Relaxed structures: amorphous Si52H26N22 at 2.516 g/cm³

A learned potential made each cell by melting and quenching, and DFT then relaxed it at 0 K.

A cell of the glass, at a fixed density (H31N27Si63), relaxed in r2SCAN+rVV10:
121
Lattice="11.2872 0 0 0 11.2872 0 0 0 11.2872" pbc="T T T"
Si 10.584 0.842 0.036
H 0.543 9.421 0.007
H 0.81 7.485 0.118
Si 9.533 3.745 0.171
N 3.141 5.315 0.315
N 2.316 11.138 0.307
H 4.737 0.287 0.448
N 3.281 2.553 0.409
N 2.871 8.242 0.382
Si 7.732 11.17 0.446
Si 10.858 6.863 0.552
N 5.529 8.76 0.749
Si 9.169 8.393 0.8
Si 6.42 4.751 0.853
H 0.946 2.692 1.24
H 5.358 3.863 1.365
H 5.707 6.063 1.394
Si 10.578 10.35 1.53
H 1.06 4.478 1.625
Si 4.037 8.659 1.574
Si 6.679 9.636 1.749
Si 2.344 5.144 1.875
Si 9.17 0.818 2.007
Si 2.259 11.063 2.044
Si 8.35 4.213 2.058
Si 5.721 1.624 2.196
Si 3.598 2.567 2.159
N 3.655 10.118 2.427
N 0.823 10.155 2.394
Si 0.03 6.509 2.737
N 1.766 6.518 2.725
Si 7.744 7.824 2.655
N 2.466 1.353 2.767
H 11.28 2.034 2.836
N 3.278 4.125 2.945
N 4.259 7.494 2.859
Si 5.741 6.615 2.994
Si 5.158 10.78 3.041
Si 7.717 2.247 3.154
Si 10.009 4.812 3.591
N 10.821 7.91 3.65
Si 2.792 7.296 3.816
Si 0.554 9.271 3.839
H 4.764 2.427 4.077
Si 10.93 2.753 4.076
N 5.583 5.296 4.095
H 7.546 10.736 4.158
Si 9.231 7.865 4.376
Si 2.125 1.468 4.479
Si 3.924 4.717 4.483
N 2.052 8.71 4.481
H 1.458 0.189 4.739
H 11.139 10.211 4.728
H 9.972 1.919 4.808
N 1.099 2.789 5.018
N 3.187 6.179 5.032
Si 6.348 10.386 5.001
H 9.047 9.13 5.113
H 8.965 0.463 5.189
Si 6.77 4.894 5.336
Si 8.895 5.757 5.347
Si 4.137 2.06 5.408
Si 7.387 2.674 5.412
H 3.732 10.288 5.741
N 3.832 3.706 5.914
H 5.192 7.619 5.893
Si 2.545 9.435 5.96
Si 5.969 1.028 6.248
H 8.633 2.865 6.209
H 10.815 8.667 6.212
Si 3.956 6.945 6.37
H 11.262 6.595 6.559
Si 9.102 11.261 6.58
Si 0.99 3.063 6.733
H 6.306 5.363 6.651
N 1.361 10.367 6.803
N 2.931 8.128 7.013
Si 7.421 9.571 6.967
Si 10.98 9.928 6.961
H 10.86 2.934 7.155
H 1.81 1.953 7.295
Si 10.031 6.217 7.303
Si 3.362 4.339 7.493
N 1.634 4.517 7.457
H 5.725 3.536 7.575
N 4.235 5.788 7.566
H 3.324 0.207 7.899
H 6.179 7.295 7.944
H 0.554 7.943 7.889
H 4.566 9.516 7.952
Si 8.646 7.91 8.053
Si 2.032 10.907 8.3
Si 8.339 1.236 8.365
Si 1.922 7.982 8.394
Si 6.046 0.884 8.563
Si 5.418 6.263 8.691
Si 5.797 9.903 8.671
N 10.585 5.43 8.773
H 1.152 0.586 8.992
Si 5.374 3.044 8.971
Si 0.989 5.122 8.967
Si 10.201 9.305 9.012
N 3.709 3.579 9.051
N 2.186 9.468 9.281
N 1.996 6.555 9.39
H 3.588 0.949 9.611
Si 6.73 4.724 9.824
H 10.94 8.433 9.945
Si 9.135 11.077 9.933
Si 8.103 2.872 9.959
N 4.657 7.114 9.981
N 1.265 3.893 10.173
Si 8.035 7.387 10.219
Si 9.701 5.681 10.294
Si 5.839 8.295 10.43
Si 2.942 3.83 10.602
Si 3.131 6.793 10.703
Si 1.963 9.564 10.971
Si 3.573 0.939 11.073
Si 6.352 1.652 11.149
Si 0.307 2.901 11.231

A cell of the glass, at a fixed density (H32N26Si63), relaxed in r2SCAN+rVV10:
121
Lattice="11.2647 0 0 0 11.2647 0 0 0 11.2647" pbc="T T T"
Si 0.859 4.178 0.128
Si 3.177 4.249 0.435
H 8.36 6.148 0.352
Si 10.459 7.226 0.385
Si 3.651 0.28 0.499
H 9.212 3.825 0.5
Si 4.299 6.305 0.484
Si 2.693 7.956 0.605
H 5.224 4.01 0.938
Si 9.546 10.026 0.907
Si 6.622 4.51 1.042
Si 5.792 0.971 1.088
Si 5.738 8.952 1.16
H 0.139 6.534 1.278
Si 7.352 10.574 1.301
N 9.689 8.38 1.39
H 8.588 1.549 1.514
Si 10.229 4.137 1.566
Si 6.258 6.74 1.656
Si 10.009 1.893 1.814
Si 1.856 10.902 1.758
H 10.227 10.888 1.878
Si 3.572 3.066 2.432
H 1.085 5.648 2.653
Si 2.32 8.623 2.831
Si 1.831 1.682 2.924
H 0.661 2.621 2.926
Si 9.547 7.67 2.985
H 10.368 1.194 3.062
Si 5.506 2 3.089
Si 9.101 5.366 3.137
Si 4.541 9.144 3.187
Si 7.275 3.657 3.266
H 10.469 10.34 3.34
H 10.92 7.779 3.549
Si 1.979 6.39 3.595
Si 7.491 10.757 3.618
Si 6.014 7.424 3.836
H 1.392 9.139 3.944
Si 3.548 4.777 3.962
Si 5.267 11.156 4.102
N 8.403 2.753 4.333
Si 5.755 5.19 4.3
Si 7.924 8.613 4.291
Si 10.869 10.538 4.735
Si 9.499 3.967 4.946
Si 1.403 0.721 4.985
Si 8.364 1.124 4.968
H 10.615 5.858 4.951
H 10.819 3.326 5.077
H 3.286 4.12 5.255
H 3.572 1.934 5.401
Si 0.602 6.492 5.417
H 2.602 10.991 5.427
H 3.719 7.867 5.514
N 9.842 0.42 5.596
H 1.384 3.877 5.58
H 5.091 11.245 5.574
Si 11.102 8.595 5.929
H 6.325 3.515 6.057
Si 8.84 8.004 6.262
H 5.731 8.919 6.349
N 7.352 1.149 6.366
N 0.956 1.541 6.468
Si 5.763 5.63 6.538
Si 4.81 7.763 6.507
N 9.077 4.451 6.605
H 0.864 5.779 6.667
H 2.197 7.358 6.693
H 3.968 9.929 6.736
Si 8.074 5.848 6.774
Si 3.911 1.841 6.867
Si 6.188 2.318 6.909
Si 1.416 3.176 6.862
Si 10.714 0.897 7.02
Si 2.919 10.914 7.047
N 3.019 3.202 7.5
Si 0.931 9.666 7.658
N 9.668 1.978 7.807
Si 8.141 1.251 7.882
Si 9.863 3.676 7.961
N 0.33 3.79 8.021
H 5.771 10.982 7.97
N 5.264 4.866 8.111
Si 2.448 7.285 8.14
N 4.058 7.866 8.089
N 10.977 10.837 8.101
Si 8.074 7.975 8.407
N 6.994 2.397 8.459
Si 3.622 4.389 8.604
N 7.85 6.166 8.648
N 2.381 5.65 8.741
N 1.205 8.357 8.808
N 8.252 11.043 8.767
H 4.311 1.406 8.862
N 10.77 6.145 8.934
N 6.646 8.7 8.986
Si 6.652 10.423 9.02
N 9.515 8.59 9.112
Si 0.794 5 9.166
Si 9.749 10.297 9.185
Si 6.284 5.454 9.415
Si 5.073 8.09 9.448
Si 9.269 5.41 9.534
Si 10.998 7.748 9.524
H 1.668 10.714 9.884
H 10.308 2.132 10.066
Si 7.11 2.697 10.125
N 3.672 3.571 10.135
N 5.29 6.565 10.24
Si 4.226 1.942 10.26
H 6.155 10.828 10.33
N 7.024 4.377 10.531
H 8.383 2.125 10.573
N 10.438 10.417 10.745
N 5.83 1.936 10.916
Si 4.061 9.49 10.88
Si 0.769 11.151 10.987
Si 0.072 2.02 11.123
N 9.217 6.158 11.068
H 1.562 7.433 11.084

A cell of the glass, at a fixed density (H31N27Si63), relaxed in r2SCAN+rVV10:
121
Lattice="11.2872 0 0 0 11.2872 0 0 0 11.2872" pbc="T T T"
H 4.113 1.567 0.085
Si 9.474 2.67 0.114
Si 5.774 4.16 0.228
Si 9.476 7.54 0.224
N 10.995 8.355 0.153
Si 6.427 11.233 0.15
N 9.796 5.882 0.335
H 7.074 9.906 0.417
N 10.97 1.918 0.515
Si 3.062 10.173 0.588
Si 2.82 1.168 0.723
N 9.629 10.939 0.931
Si 3.602 4.38 0.991
H 5.586 8.276 1.076
H 4.447 9.96 1.097
N 8.939 3.562 1.49
N 2.081 9.035 1.464
Si 10.921 0.604 1.61
N 8.646 8.176 1.575
H 0.965 11.261 1.644
Si 0.491 8.459 1.706
Si 9.949 4.933 1.758
Si 7.238 3.408 1.888
H 0.053 4.449 1.934
Si 6.509 1.194 2.109
Si 9.139 9.765 2.116
H 2.666 8.66 2.213
H 0.644 7.109 2.291
Si 2.968 2.692 2.402
Si 5.379 7.597 2.367
Si 3.828 5.918 2.638
N 6.737 6.543 2.666
N 10.71 9.348 2.8
Si 8.306 7.144 2.916
N 9.423 5.834 3.096
H 1.718 2.949 3.166
H 2.525 6.251 3.257
Si 4.674 1.588 3.394
Si 6.507 5.008 3.436
Si 7.384 10.726 3.457
Si 3.523 10.875 3.585
Si 10.427 1.298 3.745
H 9.145 2.082 3.663
Si 5.385 9.451 3.723
N 4.813 4.979 3.777
H 2.754 8.447 4.194
Si 11.02 9.815 4.412
H 1.403 4.786 4.472
N 8.365 7.928 4.451
H 1.17 10.124 4.49
Si 9.256 5.019 4.641
N 10.029 11.181 4.742
N 7.507 4.973 4.83
H 1.149 6.804 4.834
H 7.428 8.163 4.782
Si 0.839 1.883 5.26
Si 5.827 2.014 5.325
Si 2.344 7.523 5.285
Si 4.337 5.027 5.415
Si 2.738 0.497 5.6
Si 6.775 0.001 5.707
Si 9.52 2.949 5.728
Si 1.634 4.04 5.736
N 10.745 8.695 5.681
N 9.997 6.01 5.845
N 3.684 6.557 5.781
Si 9.426 7.634 5.761
Si 4.727 10.148 5.793
Si 7.299 3.603 5.894
N 3.314 3.765 5.98
Si 10.284 0.818 6.245
H 5.54 4.895 6.235
H 6.232 8.407 6.419
Si 3.95 2.227 6.545
N 1.976 8.494 6.7
H 2.15 10.981 6.693
N 1.153 5.082 7.043
Si 0.405 9.057 7.058
N 10.207 3.606 7.215
Si 10.744 5.22 7.195
H 0.403 10.541 7.177
N 8.662 7.874 7.258
Si 4.068 6.753 7.544
Si 3.467 8.991 7.471
Si 7.098 8.47 7.643
H 0.495 1.092 7.884
Si 7.217 10.833 7.925
Si 7.186 4.198 8.121
Si 2.249 5.573 8.325
Si 6.164 6.234 8.342
Si 9.083 0.843 8.487
N 10.999 8.51 8.532
Si 9.227 3.213 8.557
Si 9.61 7.515 8.616
N 10.23 5.925 8.684
Si 4.263 1.809 8.788
H 2.353 0.028 8.883
H 1.427 6.518 9.088
Si 1.036 0.623 9.185
H 2.661 4.418 9.154
Si 5.325 11.077 9.353
H 3.043 2.267 9.495
Si 6.076 2.912 9.629
Si 3.707 9.483 9.712
N 8.679 7.734 10.024
Si 6.967 8.131 10.008
H 1.801 8.6 9.961
Si 0.405 9.018 10.02
H 8.966 9.846 10.041
N 9.97 3.623 10.054
N 0.184 10.706 10.106
Si 10.56 5.206 10.219
Si 3.746 7.251 10.324
Si 7.747 1.481 10.451
H 1.395 3.542 10.539
H 0.7 5.254 10.55
Si 9.769 10.987 10.46
Si 5.727 6.277 10.628
Si 1.114 2.146 10.827
H 2.67 4.724 11.198
H 2.611 6.924 11.216

A cell of the glass, at a fixed density (H32N26Si63), relaxed in r2SCAN+rVV10:
121
Lattice="11.2647 0 0 0 11.2647 0 0 0 11.2647" pbc="T T T"
H 9.737 9.553 0.1
N 2.284 5.373 0.362
H 1.769 8.678 0.449
H 3.722 10.143 0.388
Si 0.068 0.979 0.541
H 2.042 11.015 0.546
Si 5.843 5.383 0.715
N 4.653 4.128 0.785
Si 0.73 5.915 0.756
N 1.738 0.672 0.852
N 10.963 4.541 0.885
N 4.468 1.351 1.164
Si 4.308 9.2 1.355
N 7.296 1.368 1.46
Si 3.153 4.497 1.538
Si 8.481 8.989 1.501
Si 9.388 4.6 1.579
H 8.129 10.395 1.696
N 10.146 0.662 1.817
Si 2.889 1.329 1.889
Si 5.789 0.688 2.026
H 0.843 10.185 2.071
N 5.576 10.178 2.127
N 2.452 3.04 2.207
N 0.828 6.769 2.251
N 10.032 8.857 2.266
Si 8.773 1.608 2.366
N 6.266 5.776 2.381
N 9.258 6.176 2.351
Si 10.743 10.439 2.531
N 3.13 8.676 2.564
N 9.238 3.289 2.742
N 3.428 5.72 2.735
Si 10.558 7.302 2.828
Si 2.403 7.109 2.949
N 7.577 8.256 2.936
Si 7.669 6.483 2.978
N 3.092 0.284 3.309
H 4.989 3.844 3.505
Si 4.968 5.315 3.46
Si 6.203 9.288 3.452
H 0.854 1.8 3.623
N 5.711 1.161 3.683
Si 1.549 3.098 3.699
H 0.359 4.117 3.694
H 8.283 8.499 3.66
Si 2.754 9.883 3.811
N 8.44 1.01 3.896
H 5.232 8.295 3.885
H 3.783 2.607 4.023
N 10.84 10.875 4.167
Si 9.882 3.659 4.336
H 10.616 7.321 4.292
Si 4.133 1.228 4.354
H 7.721 6.206 4.413
H 2.11 7.23 4.393
Si 6.963 0.65 4.658
N 6.924 10.2 4.671
H 9.225 8.888 4.835
Si 9.786 0.709 4.884
Si 0.786 10.005 4.996
H 7.08 3.689 5.083
N 10.355 2.269 5.278
H 4.458 7.565 5.389
Si 4.996 6.153 5.548
H 0.201 8.74 5.5
Si 8.25 9.651 5.655
H 4.934 3.099 5.8
Si 2.214 3.224 5.996
Si 9.15 5.149 6.04
Si 3.382 9.093 6.1
N 6.812 1.344 6.242
Si 6.356 3.046 6.22
N 9.054 11.116 6.175
Si 3.431 1.252 6.515
Si 7.101 6.352 6.454
Si 0.063 2.649 6.699
Si 3.207 5.23 6.698
Si 1.926 7.2 6.716
Si 10.904 6.582 6.754
Si 1.9 10.837 6.793
Si 8.107 0.831 7.261
Si 7.37 8.453 7.285
H 8.806 2.078 7.595
Si 5.181 9.376 7.671
Si 10.719 4.557 7.892
H 6.802 5.954 7.87
Si 0.256 0.631 8.007
Si 9.616 8.092 8.053
Si 4.643 0.391 8.333
Si 6.425 3.993 8.358
Si 9.831 10.373 8.468
N 8.123 10.963 8.555
H 2.041 2.572 8.725
Si 4.506 5.369 8.657
Si 2.084 7.412 9.001
Si 8.582 4.525 9.081
Si 4.393 7.694 9.089
H 10.036 1.436 9.165
Si 1.192 3.679 9.238
H 3.569 0.123 9.34
H 0.884 0.895 9.333
Si 5.819 2.058 9.488
Si 8.852 6.783 9.759
Si 2.561 5.332 9.909
Si 9.326 2.487 9.978
H 2.326 10.221 10.007
Si 7.364 10.421 10.015
H 5.917 10.725 10.173
Si 1.387 9.12 10.345
Si 10.708 10.351 10.552
H 3.005 2.646 10.842
Si 7.435 8.238 10.827
H 9.804 6.522 10.852
H 0.29 6.841 10.975
Si 7.447 2.04 11.124
Si 11.195 3.156 11.095
H 8.061 11.192 11.067
Si 4.442 2.61 11.218
Si 5.243 7.528 11.243
Si 7.73 4.348 11.261

A cell of the glass, at a fixed density (H31N27Si62), relaxed in r2SCAN+rVV10:
120
Lattice="11.2385 0 0 0 11.2385 0 0 0 11.2385" pbc="T T T"
H 4.952 3.612 0.045
N 3.797 1.404 0.288
H 9.339 2.272 0.433
Si 3.425 8.236 0.435
H 8.389 11.027 0.385
Si 10.771 2.686 0.483
H 9.242 4.741 0.848
Si 10.993 9.376 0.874
Si 2.364 4.623 1.028
Si 11.223 4.851 1.028
Si 7.551 7.498 1.041
H 6.126 0.45 1.05
Si 0.96 0.905 1.059
Si 7.894 5.229 1.237
N 10.947 10.99 1.45
H 5.364 4.907 1.632
H 6.592 2.721 1.824
H 7.01 10.166 1.811
H 8.667 0.948 1.961
Si 3.691 1.469 1.997
Si 0.086 7.372 1.992
H 3.661 2.898 2.237
H 9.014 3.012 2.16
N 2.139 0.83 2.374
N 10.696 5.79 2.453
Si 9.748 0.168 2.567
N 3.01 5.012 2.695
H 1.412 7.462 2.742
N 7.478 7.872 2.744
Si 3.631 8.558 2.814
H 5.079 8.351 2.875
N 5.034 0.968 2.994
Si 4.734 4.925 2.965
N 7.902 5.239 3.015
Si 7.48 9.543 3.037
Si 6.18 2.295 3.176
H 0.844 3.7 3.304
N 9.084 10.08 3.371
Si 9.179 2.509 3.514
Si 9.531 5.333 3.642
H 0.899 10.114 3.587
N 10.358 1.253 3.75
N 3.48 10.074 3.673
Si 2.037 11.045 3.74
Si 7.051 6.559 3.792
N 5.231 3.552 3.87
Si 1.903 4.486 3.946
N 5.38 6.212 3.883
N 7.628 1.93 4.056
Si 4.935 10.909 4.107
H 4.805 6.915 4.32
N 6.362 9.996 4.265
N 9.824 3.829 4.386
Si 2.21 7.379 4.353
H 10.887 8.672 4.606
N 1.346 5.935 4.742
N 9.75 6.506 4.875
Si 9.765 9.561 4.871
N 1.666 0.708 5.144
N 2.635 3.476 5.12
H 1.568 8.495 5.077
Si 11.165 0.857 5.232
Si 4.362 3.295 5.33
H 4.782 0.162 5.485
N 8.411 8.842 5.613
H 4.377 1.872 5.692
Si 8.309 7.102 5.654
H 3.442 7.222 5.654
Si 7.545 1.691 5.767
Si 11.189 6.179 5.772
Si 7.048 9.885 5.835
Si 1.841 2.233 6.026
H 6.196 2.165 6.006
Si 10.123 3.451 6.025
H 7.629 5.037 5.977
N 10.323 10.797 5.966
N 0.095 2.278 6.167
H 3.24 10.462 6.187
N 7.736 0.113 6.398
N 8.6 2.792 6.609
H 0.298 7.366 6.552
N 10.752 4.848 6.768
H 6.068 9.318 6.779
H 5.522 1.084 7.132
Si 7.553 4.11 7.176
Si 5.214 4.307 7.223
Si 3.713 7.6 7.177
Si 9.193 10.99 7.327
Si 3.134 9.791 7.481
N 2.506 2.19 7.614
H 2.248 4.899 7.81
Si 5.635 6.533 7.779
Si 7.901 7.07 7.916
H 10.654 7.889 8.246
H 11.067 9.784 8.166
Si 3.8 2.989 8.548
Si 10.706 4.92 8.514
Si 2.424 6.215 8.489
Si 5.349 1.322 8.565
Si 1.162 10.263 8.594
Si 1.552 1.343 8.841
Si 8.473 9.147 8.804
Si 0.385 7.01 8.942
Si 9.386 1.356 9.021
Si 8.468 5.159 9.043
Si 4.371 10.604 9.232
Si 11.135 2.828 9.436
Si 6.417 9.768 9.733
Si 7.221 2.023 9.77
Si 5.411 5.984 10.016
H 9.797 0.389 10.106
Si 6.935 4.262 10.577
Si 2.649 0.401 10.662
Si 3.201 6.109 10.706
Si 1.71 9.502 10.781
Si 3.598 3.053 10.945
Si 9.262 8.396 10.938
Si 10.96 6.748 11.018
Si 5.709 8.052 11.053
Si 7.046 0.218 11.177

A cell of the glass, at a fixed density (H31N27Si63), relaxed in r2SCAN+rVV10:
121
Lattice="11.2872 0 0 0 11.2872 0 0 0 11.2872" pbc="T T T"
Si 7.463 2.567 0.227
H 3.159 5.814 0.158
Si 9.655 10.41 0.206
Si 1.73 7.972 0.273
H 6.128 1.947 0.453
N 6.965 7.987 0.542
H 8.331 1.413 0.56
Si 0.996 1.786 0.582
Si 10.565 3.442 0.576
Si 3.432 1.787 0.701
H 10.997 10.373 0.827
Si 6.474 6.375 0.925
H 6.652 10.944 1.074
H 7.719 3.631 1.224
H 4.566 8.352 1.164
H 5.592 3.718 1.266
H 1.911 4.067 1.385
Si 4.41 4.538 1.508
Si 10.64 5.591 1.475
H 7.568 5.717 1.679
N 5.011 6.142 1.806
Si 7.96 10.776 1.798
Si 2.546 10.312 1.931
Si 9.942 1.821 2.218
Si 7.53 8.576 2.164
H 5.032 2.312 2.425
Si 2.028 8.073 2.558
Si 0.862 0.517 2.697
Si 9.343 7.132 2.678
Si 2.585 4.122 2.885
Si 4.21 7.087 3.04
Si 7.851 1.252 3.34
Si 4.363 10.781 3.336
Si 0.375 5.087 3.517
Si 5.467 1.543 3.61
Si 11.206 8.234 3.577
Si 5.64 8.815 3.62
Si 2.286 2.013 3.759
H 7.002 6.193 3.876
Si 11.064 2.868 3.957
H 5.988 4.006 4.012
H 9.654 10.789 4.093
Si 11.064 10.41 4.289
Si 9.529 5.652 4.499
N 4.341 6.196 4.514
Si 6.848 4.987 4.713
N 8.423 4.306 4.85
N 8.37 1.252 5.034
Si 3.425 4.798 5.113
H 8.092 9.963 5.106
H 2.73 8.969 5.26
Si 9.158 2.769 5.363
N 5.757 8.514 5.381
Si 3.294 10.36 5.384
Si 1.276 5.921 5.539
Si 4.626 2.645 5.55
Si 10.645 7.298 5.661
Si 1.226 2.285 5.816
Si 5.151 6.945 5.836
N 0.155 10.431 6.021
Si 8.039 11.133 6.004
H 10.194 4.419 6.197
N 6.204 5.568 6.224
H 3.809 1.596 6.253
Si 5.298 9.888 6.411
Si 1.54 0.087 6.542
N 6.392 11.255 6.549
Si 0.272 4.181 6.72
H 9.32 2.671 6.834
N 5.854 2.839 6.848
H 7.417 8.472 6.909
H 8.435 6.207 6.956
N 9.933 8.196 6.958
N 3.981 7.087 7.07
Si 10.43 9.808 7.268
Si 3.459 5.455 7.404
N 9.02 10.784 7.414
Si 6.109 4.421 7.516
Si 8.382 7.56 7.498
Si 6.192 1.327 7.624
H 2.448 3.199 7.558
N 5.093 9.36 8.026
H 0.732 6.859 8.06
H 2.3 5.537 8.322
N 11.258 4.314 8.432
Si 3.945 8.152 8.368
N 7.667 1.49 8.499
N 7.492 4.404 8.536
N 4.752 4.916 8.458
H 11.195 9.808 8.526
H 2.572 8.697 8.56
Si 1.775 0.367 8.911
N 5.134 0.746 8.873
Si 11.22 5.988 8.941
H 9.84 6.457 8.872
Si 2.43 2.666 8.986
Si 8.4 11.265 8.961
N 7.759 7.313 9.132
Si 8.121 2.954 9.285
Si 5.51 10.406 9.322
Si 10.387 3.198 9.466
Si 7.673 5.678 9.699
N 7.217 10.137 9.682
Si 4.422 2.016 9.843
N 4.375 7.333 9.848
Si 11.141 1.082 9.869
H 5.47 3.059 9.925
Si 4.789 5.674 9.963
N 9.666 0.182 10.112
Si 7.736 8.566 10.346
H 8.833 5.352 10.564
N 4.401 10.01 10.561
N 6.3 5.534 10.726
N 9.368 8.868 10.769
Si 2.057 3.947 10.938
Si 0.787 5.95 11.021
H 9.934 8.073 11.046
H 0.767 8.952 10.994
Si 3.014 11 10.962
Si 3.952 8.442 11.123
N 3.645 4.948 11.159
